Relaxed structures: MgMoO4

Films of MgMoO4 with (110) faces were cut to different thicknesses. Each has the bulk's composition, and bare surfaces. The in-plane lattice was held at the bulk's, and all atoms relaxed.

The (110) surface of MgMoO4 (P2/c), 3.6 Å film, relaxed in HSE06:
12
Lattice="4.8706 -0.0019 0 -0.01 7.3815 0 0 0 15.8265" pbc="T T F"
O 3.701 1.785 6.256
O 3.698 4.894 6.257
Mg 3.921 7.032 6.673
Mo 3.302 3.339 7.021
O 0.933 7.032 7.156
O 1.576 3.338 7.297
O 3.276 7.032 8.53
O 3.92 3.339 8.671
Mo 1.55 7.032 8.805
Mg 0.932 3.339 9.153
O 1.161 1.204 9.57
O 1.155 5.476 9.569

The (110) surface of MgMoO4 (P2/c), 3.6 Å film, relaxed in PBEsol:
12
Lattice="4.8803 0 0 -0.0072 7.3764 0 0 0 15.8265" pbc="T T F"
O 3.714 1.77 6.274
O 3.712 4.907 6.275
Mg 3.935 7.027 6.676
Mo 3.301 3.338 7.039
O 0.964 7.027 7.118
O 1.554 3.337 7.28
O 3.312 7.028 8.547
O 3.902 3.338 8.708
Mo 1.565 7.027 8.788
Mg 0.93 3.338 9.151
O 1.159 1.219 9.552
O 1.154 5.458 9.551

The (110) surface of MgMoO4 (P2/c), 3.6 Å film, relaxed in r2SCAN:
12
Lattice="4.8846 0.0032 0 -0.0023 7.3817 0 0 0 15.8265" pbc="T T F"
O 3.718 1.775 6.277
O 3.717 4.912 6.277
Mg 3.947 7.034 6.672
Mo 3.307 3.343 7.039
O 0.965 7.032 7.12
O 1.562 3.343 7.29
O 3.315 7.034 8.537
O 3.912 3.344 8.707
Mo 1.57 7.033 8.787
Mg 0.93 3.342 9.155
O 1.161 1.22 9.549
O 1.16 5.464 9.55

The (110) surface of MgMoO4 (P2/c), 3.6 Å film, relaxed in r2SCAN+rVV10:
12
Lattice="4.8727 0.0044 0 -0.0005 7.3538 0 0 0 15.8265" pbc="T T F"
O 3.71 1.764 6.286
O 3.709 4.9 6.285
Mg 3.943 7.008 6.672
Mo 3.293 3.332 7.046
O 0.978 7.006 7.11
O 1.547 3.331 7.285
O 3.321 7.007 8.542
O 3.889 3.332 8.717
Mo 1.575 7.006 8.78
Mg 0.924 3.33 9.155
O 1.158 1.221 9.54
O 1.159 5.439 9.541

The (110) surface of MgMoO4 (P2/c), 7.2 Å film, relaxed in HSE06:
24
Lattice="4.8706 -0.0019 0 -0.01 7.3815 0 0 0 19.4478" pbc="T T F"
O 3.553 1.829 5.905
O 4.105 4.779 6.153
Mo 3.522 3.246 6.872
Mg 3.856 6.534 6.925
O 1.881 3.616 7.299
O 0.551 0.174 7.463
O 4.347 2.875 8.423
O 2.739 6.517 8.549
Mo 1.227 0.151 9.064
Mg 1.143 3.729 9.148
O 2.003 1.697 9.283
O 0.232 5.561 9.289
O 4.622 0.419 10.159
O 2.851 4.284 10.164
Mg 3.711 2.251 10.299
Mo 3.627 5.83 10.384
O 2.105 6.845 10.899
O 0.507 3.105 11.025
O 4.303 5.807 11.985
O 2.973 2.364 12.148
Mg 0.988 6.828 12.522
Mo 1.332 2.734 12.576
O 0.749 1.202 13.295
O 1.301 4.151 13.542

The (110) surface of MgMoO4 (P2/c), 7.2 Å film, relaxed in PBEsol:
24
Lattice="4.8803 0 0 -0.0072 7.3764 0 0 0 19.4478" pbc="T T F"
O 3.566 1.742 5.963
O 4.071 4.789 6.144
Mo 3.516 3.234 6.875
Mg 3.809 6.627 6.852
O 1.852 3.584 7.28
O 0.567 0.145 7.429
O 4.347 2.898 8.435
O 2.762 6.505 8.543
Mo 1.224 0.135 9.059
Mg 1.161 3.726 9.15
O 2 1.708 9.28
O 0.267 5.555 9.315
O 4.599 0.424 10.133
O 2.866 4.27 10.168
Mg 3.705 2.252 10.298
Mo 3.642 5.843 10.389
O 2.097 6.85 10.904
O 0.519 3.08 11.013
O 4.299 5.833 12.019
O 3.014 2.394 12.168
Mo 1.35 2.744 12.572
Mg 1.049 6.727 12.596
O 0.795 1.189 13.304
O 1.3 4.236 13.484

The (110) surface of MgMoO4 (P2/c), 7.2 Å film, relaxed in r2SCAN:
24
Lattice="4.8846 0.0032 0 -0.0023 7.3817 0 0 0 19.4478" pbc="T T F"
O 3.557 1.762 5.965
O 4.08 4.804 6.153
Mo 3.521 3.249 6.88
Mg 3.813 6.639 6.85
O 1.865 3.613 7.296
O 0.557 0.153 7.43
O 4.36 2.902 8.433
O 2.763 6.514 8.536
Mo 1.225 0.145 9.052
Mg 1.16 3.729 9.157
O 2.01 1.71 9.275
O 0.263 5.553 9.318
O 4.611 0.433 10.13
O 2.864 4.276 10.173
Mg 3.714 2.257 10.291
Mo 3.649 5.841 10.396
O 2.109 6.854 10.912
O 0.514 3.084 11.015
O 4.317 5.833 12.018
O 3.009 2.373 12.152
Mo 1.353 2.736 12.568
Mg 1.059 6.728 12.598
O 0.794 1.181 13.295
O 1.318 4.224 13.483

The (110) surface of MgMoO4 (P2/c), 7.2 Å film, relaxed in r2SCAN+rVV10:
24
Lattice="4.8727 0.0044 0 -0.0005 7.3538 0 0 0 19.4478" pbc="T T F"
O 3.534 1.701 6.014
O 4.047 4.789 6.161
Mg 3.772 6.678 6.816
Mo 3.502 3.229 6.887
O 1.846 3.592 7.295
O 0.563 0.141 7.42
O 4.344 2.904 8.438
O 2.762 6.484 8.533
Mo 1.22 0.135 9.045
Mg 1.163 3.717 9.161
O 2.002 1.705 9.27
O 0.277 5.53 9.333
O 4.587 0.434 10.114
O 2.862 4.259 10.177
Mg 3.701 2.248 10.286
Mo 3.643 5.829 10.403
O 2.101 6.834 10.915
O 0.52 3.061 11.01
O 4.301 5.823 12.028
O 3.018 2.372 12.153
Mo 1.362 2.735 12.56
Mg 1.092 6.64 12.632
O 0.816 1.175 13.287
O 1.329 4.263 13.433

The (110) surface of MgMoO4 (P2/c), 10.9 Å film, relaxed in HSE06:
36
Lattice="4.8706 -0.0019 0 -0.01 7.3815 0 0 0 23.0691" pbc="T T F"
O 3.572 1.817 5.93
O 4.125 4.756 6.179
Mo 3.53 3.231 6.899
Mg 3.884 6.516 6.943
O 1.88 3.602 7.299
O 0.572 0.188 7.451
O 4.333 2.866 8.466
O 2.729 6.519 8.532
Mo 1.22 0.162 9.061
Mg 1.137 3.743 9.133
O 1.961 1.725 9.317
O 0.22 5.569 9.258
O 4.582 0.418 10.108
O 2.861 4.288 10.174
Mg 3.653 2.221 10.358
Mo 3.625 5.852 10.378
O 2.119 6.843 10.865
O 0.456 3.182 11.104
O 4.39 5.789 11.965
O 2.727 2.128 12.204
Mo 1.22 3.12 12.691
Mg 1.193 6.75 12.711
O 1.985 4.684 12.895
O 0.273 1.172 12.961
O 4.625 3.403 13.811
O 2.885 7.246 13.752
Mg 3.708 5.229 13.936
Mo 3.636 1.428 14.008
O 2.116 2.452 14.538
O 0.513 6.106 14.603
O 4.284 1.402 15.619
O 2.966 5.369 15.77
Mg 0.961 2.455 16.126
Mo 1.316 5.741 16.17
O 0.72 4.215 16.89
O 1.274 7.154 17.139

The (110) surface of MgMoO4 (P2/c), 10.9 Å film, relaxed in PBEsol:
36
Lattice="4.8803 0 0 -0.0072 7.3764 0 0 0 23.0691" pbc="T T F"
O 3.576 1.715 5.998
O 4.084 4.76 6.172
Mg 3.835 6.62 6.847
Mo 3.519 3.211 6.906
O 1.849 3.564 7.288
O 0.592 0.155 7.413
O 4.329 2.878 8.478
O 2.766 6.508 8.518
Mo 1.228 0.142 9.051
Mg 1.149 3.724 9.149
O 1.963 1.733 9.31
O 0.265 5.558 9.276
O 4.583 0.418 10.099
O 2.874 4.268 10.174
Mg 3.648 2.217 10.372
Mo 3.649 5.85 10.367
O 2.127 6.85 10.856
O 0.454 3.171 11.089
O 4.405 5.796 11.98
O 2.732 2.117 12.213
Mo 1.209 3.117 12.702
Mg 1.211 6.75 12.697
O 1.985 4.7 12.895
O 0.283 1.173 12.97
O 4.594 3.409 13.793
O 2.896 7.234 13.759
Mg 3.71 5.244 13.92
Mo 3.638 1.449 14.018
O 2.093 2.459 14.551
O 0.53 6.089 14.591
O 4.274 1.436 15.656
O 3.009 5.403 15.781
Mg 1.024 2.347 16.223
Mo 1.34 5.756 16.163
O 0.775 4.207 16.897
O 1.282 7.252 17.071

The (110) surface of MgMoO4 (P2/c), 10.9 Å film, relaxed in r2SCAN:
36
Lattice="4.8846 0.0032 0 -0.0023 7.3817 0 0 0 23.0691" pbc="T T F"
O 3.565 1.741 5.997
O 4.092 4.781 6.18
Mg 3.836 6.636 6.847
Mo 3.522 3.231 6.909
O 1.86 3.597 7.301
O 0.578 0.168 7.417
O 4.34 2.887 8.476
O 2.764 6.523 8.512
Mo 1.226 0.158 9.046
Mg 1.146 3.731 9.154
O 1.971 1.74 9.306
O 0.258 5.56 9.279
O 4.593 0.432 10.101
O 2.87 4.277 10.177
Mg 3.653 2.226 10.367
Mo 3.653 5.852 10.375
O 2.137 6.858 10.865
O 0.45 3.178 11.089
O 4.419 5.799 11.98
O 2.731 2.119 12.204
Mo 1.216 3.124 12.695
Mg 1.216 6.751 12.702
O 1.999 4.699 12.892
O 0.278 1.163 12.969
O 4.611 3.417 13.79
O 2.898 7.237 13.764
Mg 3.723 5.246 13.915
Mo 3.645 1.437 14.023
O 2.105 2.453 14.557
O 0.529 6.09 14.593
O 4.293 1.427 15.652
O 3.009 5.38 15.768
Mg 1.033 2.341 16.222
Mo 1.347 5.745 16.16
O 0.777 4.196 16.889
O 1.304 7.236 17.073

The (110) surface of MgMoO4 (P2/c), 10.9 Å film, relaxed in r2SCAN+rVV10:
36
Lattice="4.8727 0.0044 0 -0.0005 7.3538 0 0 0 23.0691" pbc="T T F"
O 3.539 1.678 6.052
O 4.055 4.766 6.196
Mg 3.794 6.681 6.812
Mo 3.5 3.21 6.923
O 1.838 3.574 7.308
O 0.586 0.157 7.412
O 4.32 2.883 8.486
O 2.771 6.497 8.513
Mo 1.226 0.149 9.043
Mg 1.145 3.712 9.167
O 1.965 1.736 9.306
O 0.276 5.537 9.293
O 4.581 0.432 10.101
O 2.864 4.258 10.183
Mg 3.638 2.214 10.376
Mo 3.652 5.832 10.377
O 2.139 6.84 10.866
O 0.444 3.165 11.085
O 4.416 5.779 11.984
O 2.72 2.104 12.203
Mo 1.207 3.112 12.692
Mg 1.221 6.73 12.693
O 1.995 4.686 12.886
O 0.279 1.158 12.968
O 4.584 3.407 13.776
O 2.895 7.208 13.763
Mg 3.715 5.232 13.902
Mo 3.634 1.441 14.026
O 2.089 2.447 14.556
O 0.539 6.061 14.583
O 4.274 1.434 15.657
O 3.021 5.37 15.761
Mo 1.359 5.735 16.146
Mg 1.065 2.263 16.258
O 0.804 4.178 16.873
O 1.32 7.266 17.017
